Relaxed structures from a DFT study of B on C's site next to B on C's site in SiC (P63mc)

They can include metastable forms and reference structures, such as a clean host or a free molecule. Learned potentials proposed many of the starting structures, and made any amorphous part.

A periodic cell (B2C198Si200), relaxed in HSE06:
400
Lattice="15.3638 0 0 -7.6819 13.3055 0 0 0 20.1123" pbc="T T T"
Si 9.21 -0.001 -0.001
Si 10.752 2.669 -0.001
Si 3.079 5.319 -0.002
B -4.456 8.105 1.836
B -3.101 10.452 1.836
C 3.041 -0.001 1.885
C 9.203 0 1.887
C 12.273 0.011 1.885
C 15.334 0.021 1.884
C 1.538 2.654 1.885
C 4.609 2.652 1.884
C 7.681 2.662 1.884
C 10.748 2.675 1.887
C 13.825 2.661 1.884
C -3.046 5.309 1.887
C 0.026 5.297 1.885
C 3.087 5.315 1.886
C 6.154 5.328 1.884
C 9.248 5.373 1.883
C -1.439 7.927 1.881
C 1.571 7.974 1.885
C 4.616 7.986 1.885
C 7.667 8.012 1.885
C 0.025 10.628 1.887
C 3.072 10.647 1.884
C 6.113 10.66 1.884
C 9.131 10.695 1.892
C -1.565 13.255 1.883
Si -0.009 1.783 2.515
Si 3.067 1.772 2.515
Si 6.134 1.759 2.517
Si 9.218 1.775 2.514
Si 12.284 1.784 2.514
Si -1.521 4.427 2.514
Si 1.552 4.422 2.514
Si 4.619 4.43 2.514
Si 7.69 4.454 2.517
Si 10.772 4.454 2.517
Si -2.978 7.08 2.543
Si 0.057 7.064 2.514
Si 3.092 7.09 2.514
Si 6.145 7.103 2.515
Si -1.474 9.684 2.543
Si 1.551 9.749 2.514
Si 4.597 9.761 2.515
Si 7.627 9.782 2.525
Si -0.007 12.394 2.517
Si 3.062 12.42 2.514
Si 6.123 12.432 2.515
Si -6.193 12.454 2.525
Si 9.196 7.167 2.551
Si -3.145 12.403 2.551
Si -4.794 9.864 2.663
C -0.003 1.778 4.409
C 3.072 1.77 4.408
C 6.145 1.768 4.405
C 9.218 1.775 4.406
C 12.288 1.779 4.407
C -1.53 4.435 4.409
C 1.545 4.43 4.408
C 4.616 4.431 4.406
C 7.687 4.439 4.405
C 10.76 4.444 4.41
C -3.047 7.093 4.44
C 0.018 7.086 4.411
C 3.082 7.092 4.408
C 6.149 7.099 4.408
C 9.213 7.108 4.427
C -1.52 9.738 4.44
C 1.54 9.752 4.409
C 4.604 9.759 4.409
C 7.667 9.767 4.419
C -6.161 12.427 4.419
C -3.085 12.418 4.427
C -0.005 12.41 4.41
C 3.067 12.419 4.407
C 6.136 12.425 4.409
C -4.654 9.784 4.493
Si 3.061 0.002 5.043
Si 9.213 -0.001 5.028
Si 12.282 0.006 5.029
Si 15.35 0.009 5.036
Si -1.538 2.664 5.031
Si 1.536 2.659 5.03
Si 4.61 2.658 5.028
Si 7.683 2.661 5.025
Si 10.753 2.666 5.028
Si -3.062 5.322 5.041
Si 0.009 5.317 5.031
Si 3.079 5.319 5.028
Si 6.149 5.324 5.028
Si 9.223 5.326 5.032
Si -4.599 7.979 5.043
Si 1.546 7.979 5.031
Si 4.611 7.985 5.03
Si 7.675 7.993 5.043
Si -3.064 10.638 5.043
Si 0.006 10.636 5.041
Si 3.069 10.645 5.031
Si 6.131 10.653 5.036
Si -1.537 13.301 5.032
Si -1.514 7.971 5.053
Si 9.181 10.666 5.081
C 3.068 0 6.923
C 9.216 0.001 6.914
C 12.286 0.003 6.916
C 15.356 0.004 6.921
C -1.538 2.662 6.916
C 1.536 2.659 6.916
C 4.609 2.66 6.913
C 7.681 2.662 6.911
C 10.753 2.663 6.914
C -3.07 5.319 6.924
C 0.004 5.319 6.917
C 3.076 5.321 6.914
C 6.147 5.323 6.913
C 9.219 5.325 6.916
C -4.606 7.983 6.925
C -1.527 7.978 6.933
C 1.541 7.982 6.917
C 4.611 7.985 6.916
C 7.68 7.988 6.923
C -3.071 10.643 6.925
C 0.005 10.645 6.924
C 3.071 10.646 6.916
C 6.139 10.65 6.921
C 9.201 10.655 6.948
C -1.538 13.304 6.916
Si 1.531 0.888 7.549
Si 4.608 0.887 7.545
Si 7.681 0.888 7.543
Si 10.751 0.89 7.543
Si 13.821 0.891 7.547
Si 0 3.547 7.545
Si 3.073 3.547 7.543
Si 6.145 3.549 7.542
Si 9.217 3.549 7.543
Si 12.29 3.547 7.548
Si 1.539 6.208 7.544
Si 4.61 6.21 7.543
Si 7.682 6.211 7.545
Si 10.758 6.208 7.549
Si 3.074 8.872 7.545
Si 6.142 8.875 7.549
Si -1.533 11.53 7.549
Si 1.537 11.534 7.548
Si 4.603 11.536 7.547
Si -1.532 6.205 7.551
Si -3.067 8.867 7.552
Si 0.007 8.87 7.552
Si 9.218 8.872 7.553
Si -4.61 11.532 7.553
Si 7.668 11.54 7.562
C 1.534 0.887 9.438
C 4.609 0.887 9.435
C 7.681 0.888 9.434
C 10.752 0.889 9.435
C 13.824 0.889 9.437
C 0 3.547 9.435
C 3.073 3.548 9.434
C 6.145 3.549 9.433
C 9.217 3.549 9.433
C 12.29 3.547 9.437
C -1.534 6.206 9.44
C 1.538 6.209 9.435
C 4.61 6.21 9.434
C 7.682 6.21 9.435
C 10.755 6.208 9.438
C -3.071 8.87 9.44
C 0.004 8.871 9.44
C 3.074 8.872 9.435
C 6.144 8.873 9.438
C 9.218 8.871 9.44
C -4.609 11.532 9.44
C -1.535 11.532 9.438
C 1.537 11.534 9.437
C 4.606 11.534 9.437
C 7.675 11.536 9.446
Si 3.072 0.001 10.057
Si 6.146 0.001 10.056
Si 9.218 0.002 10.057
Si 12.288 0.002 10.058
Si 15.36 0.004 10.061
Si -1.538 2.662 10.058
Si 1.536 2.661 10.057
Si 4.609 2.662 10.055
Si 7.681 2.662 10.055
Si 10.753 2.662 10.057
Si -3.072 5.321 10.057
Si 0.002 5.32 10.056
Si 3.074 5.322 10.056
Si 6.145 5.323 10.055
Si 9.218 5.322 10.056
Si -4.608 7.983 10.057
Si -1.533 7.982 10.057
Si 1.539 7.983 10.056
Si 4.609 7.984 10.057
Si 7.68 7.984 10.057
Si -3.072 10.645 10.057
Si 0.002 10.645 10.057
Si 3.072 10.646 10.058
Si 6.141 10.647 10.061
Si 9.216 10.646 10.058
C -0.003 0.003 11.944
C 3.072 0.002 11.94
C 6.146 0.002 11.94
C 9.218 0.001 11.942
C 12.289 0.002 11.943
C -1.537 2.661 11.942
C 1.536 2.662 11.941
C 4.61 2.662 11.94
C 7.682 2.662 11.94
C 10.753 2.661 11.942
C -3.072 5.321 11.941
C 0.002 5.32 11.94
C 3.074 5.322 11.941
C 6.145 5.322 11.94
C 9.218 5.321 11.94
C -4.609 7.983 11.939
C -1.534 7.982 11.94
C 1.54 7.983 11.94
C 4.609 7.984 11.941
C 7.68 7.984 11.94
C -6.148 10.646 11.94
C -3.072 10.645 11.939
C 0.002 10.645 11.941
C 3.073 10.645 11.942
C 6.142 10.646 11.944
Si 0 1.776 12.572
Si 3.073 1.776 12.568
Si 6.146 1.775 12.569
Si 9.218 1.775 12.571
Si 12.29 1.775 12.571
Si -1.535 4.435 12.569
Si 1.538 4.435 12.57
Si 4.61 4.435 12.57
Si 7.681 4.435 12.569
Si 10.754 4.435 12.569
Si -3.072 7.096 12.565
Si 0.004 7.094 12.565
Si 3.074 7.096 12.57
Si 6.145 7.096 12.568
Si 9.217 7.096 12.565
Si -4.61 9.758 12.564
Si -1.535 9.757 12.565
Si 1.537 9.757 12.569
Si 4.608 9.757 12.572
Si 7.679 9.758 12.567
Si -6.147 12.421 12.567
Si -3.073 12.421 12.565
Si 0 12.419 12.569
Si 3.071 12.419 12.571
Si 6.143 12.42 12.572
C 0 1.776 14.462
C 3.073 1.777 14.458
C 6.146 1.776 14.459
C 9.218 1.775 14.462
C 12.29 1.776 14.462
C -1.534 4.435 14.458
C 1.539 4.434 14.46
C 4.61 4.435 14.461
C 7.681 4.434 14.459
C 10.755 4.436 14.459
C -3.071 7.096 14.452
C 0.008 7.092 14.451
C 3.075 7.095 14.46
C 6.144 7.095 14.458
C 9.215 7.095 14.452
C -4.611 9.759 14.451
C -1.535 9.757 14.452
C 1.538 9.756 14.458
C 4.608 9.757 14.462
C 7.678 9.758 14.456
C -6.147 12.422 14.456
C -3.073 12.422 14.452
C 0 12.419 14.459
C 3.071 12.419 14.462
C 6.143 12.42 14.462
Si -0.001 0.002 15.081
Si 3.072 0.003 15.075
Si 6.145 0.002 15.077
Si 9.217 0.001 15.083
Si 12.289 0.002 15.083
Si -1.537 2.663 15.082
Si 1.537 2.661 15.082
Si 4.61 2.661 15.082
Si 7.682 2.662 15.083
Si 10.754 2.663 15.083
Si -3.07 5.322 15.075
Si 0.004 5.321 15.079
Si 3.075 5.321 15.082
Si 6.146 5.322 15.082
Si 9.217 5.322 15.077
Si -1.527 7.979 15.064
Si 1.539 7.981 15.079
Si 4.61 7.983 15.082
Si 7.679 7.983 15.075
Si 10.752 7.983 15.066
Si -3.073 10.647 15.066
Si 0.002 10.642 15.075
Si 3.072 10.644 15.082
Si 6.144 10.645 15.081
Si 9.215 10.647 15.069
C -1.519 7.973 16.937
C 10.752 7.982 16.944
C -3.073 10.648 16.944
C 9.211 10.649 16.947
C 3.071 0.004 16.957
C 6.144 0.002 16.96
C 9.215 0.001 16.97
C 12.287 0.003 16.969
C 15.361 0.002 16.967
C -1.537 2.662 16.968
C 1.537 2.66 16.968
C 4.61 2.66 16.969
C 7.682 2.662 16.971
C 10.753 2.664 16.97
C -3.068 5.321 16.957
C 0.005 5.319 16.965
C 3.076 5.321 16.969
C 6.147 5.323 16.969
C 9.216 5.323 16.96
C 1.542 7.981 16.965
C 4.611 7.983 16.968
C 7.678 7.984 16.957
C 0.004 10.641 16.957
C 3.072 10.645 16.968
C 6.142 10.647 16.967
Si -3.054 8.86 17.538
Si 1.535 0.886 17.594
Si 4.607 0.884 17.593
Si 7.678 0.887 17.598
Si 10.75 0.89 17.599
Si 13.824 0.889 17.596
Si 0.001 3.547 17.596
Si 3.074 3.547 17.597
Si 6.145 3.549 17.597
Si 9.217 3.552 17.598
Si 12.291 3.551 17.596
Si -1.531 6.207 17.588
Si 1.54 6.208 17.596
Si 4.611 6.21 17.597
Si 7.684 6.213 17.593
Si 10.758 6.206 17.576
Si 0.005 8.867 17.588
Si 3.075 8.87 17.596
Si 6.146 8.873 17.594
Si 9.213 8.878 17.572
Si -4.618 11.532 17.572
Si -1.532 11.53 17.576
Si 1.534 11.531 17.596
Si 4.606 11.534 17.596
Si 7.679 11.534 17.593
C -3.035 8.849 19.39
C 1.532 0.885 19.488
C 4.603 0.881 19.488
C 7.672 0.886 19.494
C 10.746 0.893 19.492
C 13.82 0.891 19.487
C 0.002 3.544 19.487
C 3.074 3.545 19.49
C 6.144 3.549 19.491
C 9.215 3.558 19.494
C 12.29 3.552 19.489
C -1.526 6.202 19.481
C 1.544 6.205 19.489
C 4.613 6.21 19.49
C 7.685 6.218 19.488
C 10.762 6.205 19.458
C 0.012 8.865 19.481
C 3.078 8.871 19.487
C 6.146 8.876 19.488
C 9.21 8.885 19.453
C -4.626 11.532 19.453
C -1.529 11.528 19.458
C 1.533 11.531 19.489
C 4.603 11.537 19.487
C 7.674 11.536 19.488
Si -4.586 8.005 20.018
Si -3.08 10.614 20.018
Si 12.282 0.006 20.109
Si 15.355 0.005 20.107
Si -1.539 2.664 20.109
Si 1.537 2.657 20.109
Si 4.609 2.656 20.108
Si 7.68 2.663 20.108
Si -3.067 5.33 20.109
Si 0.008 5.316 20.11
Si 6.15 5.326 20.108
Si 9.229 5.342 20.101
Si -1.523 7.976 20.102
Si 1.546 7.98 20.11
Si 4.613 7.986 20.109
Si 7.689 7.996 20.102
Si -0.004 10.636 20.108
Si 3.07 10.646 20.109
Si 9.214 10.647 20.101
Si 6.137 10.651 20.107
Si -4.616 13.294 20.102
Si -1.548 13.286 20.101

A periodic cell (B2C198Si200, charge -1, net moment 1 μB), relaxed in HSE06:
400
Lattice="15.3638 0 0 -7.6819 13.3055 0 0 0 20.1123" pbc="T T T"
Si 9.214 -0.001 0
Si 12.287 0.003 -0.001
Si 15.361 0.001 -0.002
Si -1.538 2.662 -0.001
Si 1.536 2.659 0
Si 4.609 2.657 0
Si 7.682 2.662 -0.001
Si 10.753 2.666 0
Si -3.073 5.328 0.001
Si 0.001 5.321 0
Si 3.075 5.321 0
Si 6.149 5.325 0
Si -1.537 7.984 0.001
Si 1.538 7.984 0
Si 4.611 7.985 0
Si 7.689 7.992 -0.001
Si -0.005 10.642 0.001
Si 3.072 10.646 -0.001
Si 6.143 10.647 -0.002
Si -4.612 13.296 -0.001
C 3.049 0.02 1.888
C 6.144 0 1.886
C 9.213 0 1.887
C 12.283 0.005 1.885
C 15.348 0.013 1.886
C -1.534 2.656 1.885
C 1.534 2.664 1.886
C 4.608 2.66 1.887
C 7.681 2.662 1.885
C 10.752 2.666 1.887
C -3.05 5.298 1.888
C 0.016 5.307 1.886
C 3.079 5.319 1.887
C 6.146 5.324 1.887
C 9.218 5.325 1.886
C -1.468 7.944 1.887
B -4.567 7.994 1.867
C 1.558 7.978 1.886
C 4.606 7.984 1.886
C 7.653 7.994 1.888
B -3.06 10.603 1.867
C 0.032 10.637 1.888
C 3.079 10.646 1.885
C 6.127 10.652 1.886
C 9.16 10.679 1.891
Si -0.004 1.777 2.514
Si 3.065 1.779 2.514
Si 6.144 1.772 2.515
Si 9.218 1.775 2.513
Si 12.288 1.778 2.512
Si -1.527 4.426 2.513
Si 1.543 4.43 2.514
Si 4.613 4.433 2.514
Si 7.683 4.438 2.515
Si 10.762 4.447 2.514
Si -3.016 7.082 2.531
Si 0.031 7.079 2.513
Si 3.081 7.094 2.514
Si 6.138 7.101 2.514
Si 9.187 7.117 2.539
Si -1.496 9.716 2.531
Si 1.549 9.755 2.513
Si 4.605 9.759 2.514
Si 7.656 9.768 2.518
Si -6.167 12.436 2.518
Si -3.106 12.436 2.539
Si -0.006 12.406 2.514
Si 3.068 12.419 2.512
Si 6.136 12.424 2.513
Si -4.7 9.81 2.587
C -0.001 1.776 4.408
C 3.071 1.776 4.409
C 6.146 1.774 4.408
C 9.218 1.775 4.407
C 12.29 1.776 4.407
C -1.532 4.432 4.409
C 1.541 4.433 4.408
C 4.612 4.434 4.407
C 7.682 4.435 4.408
C 10.757 4.441 4.41
C -3.05 7.089 4.437
C 0.013 7.089 4.411
C 3.077 7.094 4.408
C 6.143 7.097 4.409
C 9.202 7.093 4.432
C -1.519 9.741 4.437
C 1.542 9.755 4.409
C 4.607 9.758 4.408
C 7.674 9.761 4.415
C -6.153 12.424 4.415
C -3.078 12.434 4.432
C -0.003 12.414 4.41
C 3.07 12.419 4.407
C 6.141 12.421 4.408
C -4.638 9.774 4.464
Si 3.068 0.003 5.037
Si 6.144 0.001 5.032
Si 9.214 -0.001 5.026
Si 12.287 0.003 5.027
Si 15.359 0.003 5.03
Si -1.537 2.662 5.028
Si 1.536 2.661 5.028
Si 4.609 2.66 5.027
Si 7.682 2.662 5.026
Si 10.754 2.666 5.026
Si -3.065 5.324 5.035
Si 0.004 5.32 5.028
Si 3.075 5.321 5.027
Si 6.147 5.323 5.027
Si 9.217 5.324 5.032
Si -4.606 7.981 5.023
Si -1.523 7.976 5.044
Si 1.541 7.981 5.028
Si 4.61 7.984 5.028
Si 7.677 7.986 5.037
Si -3.069 10.643 5.023
Si 0.002 10.638 5.035
Si 3.072 10.645 5.028
Si 6.141 10.647 5.03
Si 9.203 10.653 5.054
C 3.068 0.002 6.923
C 6.148 0.001 6.92
C 9.218 0.001 6.915
C 12.289 0.002 6.915
C 15.359 0.002 6.919
C -1.538 2.661 6.916
C 1.536 2.661 6.916
C 4.609 2.661 6.915
C 7.682 2.661 6.915
C 10.754 2.661 6.915
C -3.071 5.317 6.923
C 0.002 5.32 6.917
C 3.074 5.322 6.915
C 6.146 5.323 6.915
C 9.218 5.32 6.92
C -4.608 7.981 6.919
C -1.529 7.979 6.931
C 1.539 7.983 6.917
C 4.609 7.985 6.916
C 7.678 7.987 6.923
C -3.07 10.645 6.919
C 0.005 10.646 6.923
C 3.073 10.646 6.916
C 6.142 10.648 6.918
C 9.207 10.651 6.935
Si 1.533 0.888 7.546
Si 4.609 0.886 7.543
Si 7.682 0.888 7.544
Si 10.753 0.888 7.542
Si 13.825 0.889 7.544
Si -0.001 3.548 7.543
Si 3.073 3.548 7.542
Si 6.146 3.548 7.541
Si 9.218 3.548 7.544
Si 12.29 3.547 7.545
Si -1.535 6.207 7.548
Si 1.537 6.209 7.542
Si 4.61 6.21 7.542
Si 7.682 6.21 7.543
Si 10.756 6.209 7.544
Si -3.071 8.869 7.543
Si 0.003 8.871 7.548
Si 3.073 8.872 7.543
Si 6.144 8.873 7.546
Si 9.219 8.871 7.545
Si -4.609 11.531 7.545
Si -1.535 11.53 7.544
Si 1.537 11.533 7.545
Si 4.607 11.534 7.544
Si 7.676 11.535 7.552
C 1.534 0.888 9.438
C 4.609 0.888 9.436
C 7.683 0.888 9.436
C 10.754 0.888 9.435
C 13.825 0.888 9.436
C -0.001 3.547 9.435
C 3.072 3.548 9.435
C 6.146 3.548 9.434
C 9.218 3.547 9.436
C 12.29 3.546 9.437
C -1.535 6.207 9.439
C 1.537 6.209 9.435
C 4.609 6.21 9.435
C 7.681 6.209 9.436
C 10.755 6.208 9.437
C -3.072 8.87 9.436
C 0.003 8.871 9.439
C 3.073 8.872 9.435
C 6.144 8.873 9.438
C 9.218 8.871 9.437
C -4.609 11.532 9.437
C -1.535 11.532 9.437
C 1.538 11.533 9.437
C 4.608 11.533 9.436
C 7.678 11.534 9.441
Si 3.072 0.001 10.055
Si 6.146 0 10.055
Si 9.219 0.001 10.056
Si 12.29 0.001 10.056
Si 15.361 0.002 10.058
Si -1.537 2.661 10.057
Si 1.536 2.661 10.056
Si 4.609 2.662 10.055
Si 7.682 2.661 10.055
Si 10.754 2.661 10.056
Si -3.073 5.321 10.056
Si 0.001 5.321 10.056
Si 3.073 5.322 10.055
Si 6.145 5.323 10.055
Si 9.218 5.322 10.055
Si -4.609 7.983 10.054
Si -1.535 7.983 10.054
Si 1.538 7.984 10.056
Si 4.609 7.984 10.056
Si 7.681 7.984 10.055
Si -6.147 10.645 10.055
Si -3.072 10.644 10.054
Si 0.001 10.646 10.056
Si 3.073 10.646 10.057
Si 6.143 10.646 10.058
C -0.002 0.002 11.943
C 3.072 0.002 11.939
C 6.146 0.002 11.94
C 9.218 0.001 11.942
C 12.29 0.001 11.942
C -1.537 2.661 11.942
C 1.536 2.662 11.941
C 4.609 2.662 11.94
C 7.682 2.662 11.941
C 10.754 2.661 11.942
C -3.073 5.321 11.941
C 0.001 5.321 11.94
C 3.073 5.322 11.941
C 6.145 5.322 11.94
C 9.218 5.322 11.94
C -4.609 7.983 11.938
C -1.535 7.983 11.939
C 1.538 7.983 11.94
C 4.609 7.984 11.941
C 7.68 7.984 11.939
C -6.147 10.646 11.939
C -3.072 10.645 11.938
C 0.001 10.645 11.941
C 3.073 10.645 11.942
C 6.143 10.646 11.943
Si 0 1.775 12.571
Si 3.073 1.775 12.569
Si 6.145 1.775 12.569
Si 9.218 1.775 12.571
Si 12.291 1.775 12.571
Si -1.535 4.435 12.569
Si 1.537 4.435 12.571
Si 4.609 4.435 12.57
Si 7.681 4.435 12.569
Si 10.754 4.435 12.569
Si -3.072 7.096 12.566
Si 0.002 7.095 12.567
Si 3.073 7.096 12.571
Si 6.145 7.096 12.569
Si 9.217 7.096 12.566
Si -4.61 9.758 12.565
Si -1.536 9.758 12.566
Si 1.537 9.757 12.569
Si 4.608 9.757 12.571
Si 7.68 9.758 12.568
Si -6.146 12.42 12.568
Si -3.073 12.42 12.566
Si 0 12.419 12.569
Si 3.072 12.419 12.571
Si 6.144 12.419 12.572
C 0 1.775 14.462
C 3.073 1.777 14.458
C 6.145 1.776 14.459
C 9.218 1.775 14.462
C 12.291 1.775 14.462
C -1.534 4.435 14.458
C 1.538 4.435 14.461
C 4.609 4.435 14.461
C 7.68 4.435 14.459
C 10.754 4.435 14.459
C -3.072 7.096 14.454
C 0.005 7.094 14.454
C 3.074 7.096 14.461
C 6.144 7.095 14.458
C 9.216 7.095 14.454
C -4.61 9.758 14.452
C -1.535 9.757 14.454
C 1.538 9.756 14.458
C 4.608 9.757 14.462
C 7.679 9.757 14.456
C -6.147 12.421 14.456
C -3.073 12.422 14.454
C 0 12.419 14.459
C 3.072 12.419 14.462
C 6.144 12.419 14.462
Si 0 0.001 15.083
Si 3.073 0.003 15.078
Si 6.144 0.002 15.079
Si 9.217 0 15.084
Si 12.29 0.001 15.085
Si -1.536 2.662 15.084
Si 1.537 2.662 15.084
Si 4.609 2.662 15.084
Si 7.681 2.662 15.084
Si 10.754 2.663 15.084
Si -3.071 5.323 15.078
Si 0.002 5.322 15.082
Si 3.073 5.322 15.085
Si 6.145 5.323 15.084
Si 9.216 5.323 15.079
Si -1.531 7.981 15.072
Si 1.537 7.982 15.082
Si 4.609 7.983 15.084
Si 7.68 7.983 15.078
Si 10.753 7.983 15.073
Si -6.147 10.646 15.074
Si -3.073 10.647 15.073
Si 0.001 10.643 15.078
Si 3.072 10.644 15.084
Si 6.145 10.644 15.083
C -1.526 7.977 16.946
C 10.751 7.982 16.949
C -3.073 10.649 16.949
C 9.213 10.648 16.949
C -0.001 0.001 16.967
C 3.072 0.004 16.959
C 6.145 0.004 16.96
C 9.217 0.001 16.969
C 12.289 0.001 16.969
C -1.536 2.662 16.968
C 1.537 2.661 16.968
C 4.609 2.661 16.969
C 7.681 2.662 16.969
C 10.754 2.662 16.969
C -3.069 5.321 16.958
C 0.002 5.321 16.967
C 3.074 5.322 16.969
C 6.146 5.323 16.969
C 9.215 5.321 16.96
C 1.539 7.982 16.967
C 4.609 7.983 16.968
C 7.678 7.983 16.959
C 0.004 10.642 16.958
C 3.073 10.645 16.968
C 6.144 10.645 16.967
Si 1.536 0.887 17.598
Si 4.608 0.885 17.597
Si 7.679 0.887 17.599
Si 10.752 0.889 17.6
Si 13.827 0.888 17.598
Si 0 3.548 17.598
Si 3.073 3.548 17.599
Si 6.145 3.549 17.6
Si 9.217 3.551 17.599
Si 12.291 3.551 17.598
Si -1.535 6.21 17.595
Si 1.537 6.209 17.599
Si 4.61 6.21 17.599
Si 7.684 6.212 17.597
Si 10.756 6.205 17.583
Si -3.063 8.865 17.563
Si 0 8.869 17.595
Si 3.073 8.87 17.598
Si 6.146 8.871 17.598
Si 9.214 8.876 17.582
Si -4.616 11.533 17.582
Si -1.532 11.533 17.583
Si 1.535 11.531 17.598
Si 4.608 11.532 17.598
Si 7.682 11.532 17.597
C -3.051 8.858 19.417
C 1.534 0.888 19.488
C 4.606 0.884 19.489
C 7.678 0.888 19.49
C 10.751 0.89 19.491
C 13.824 0.888 19.488
C 0.001 3.547 19.489
C 3.073 3.547 19.491
C 6.144 3.549 19.491
C 12.292 3.549 19.488
C 9.216 3.552 19.49
C -1.532 6.206 19.485
C 1.539 6.208 19.49
C 4.611 6.21 19.491
C 7.683 6.214 19.489
C 10.757 6.196 19.458
C 0.005 8.868 19.485
C 3.075 8.871 19.489
C 6.144 8.872 19.488
C 9.207 8.881 19.457
C -4.624 11.536 19.457
C -1.524 11.536 19.458
C 1.536 11.531 19.488
C 4.607 11.534 19.488
C 7.677 11.534 19.487
Si 9.226 5.333 20.11
Si -4.596 7.993 20.058
Si -6.144 10.644 20.11
Si -3.075 10.629 20.058
Si -1.541 13.294 20.11
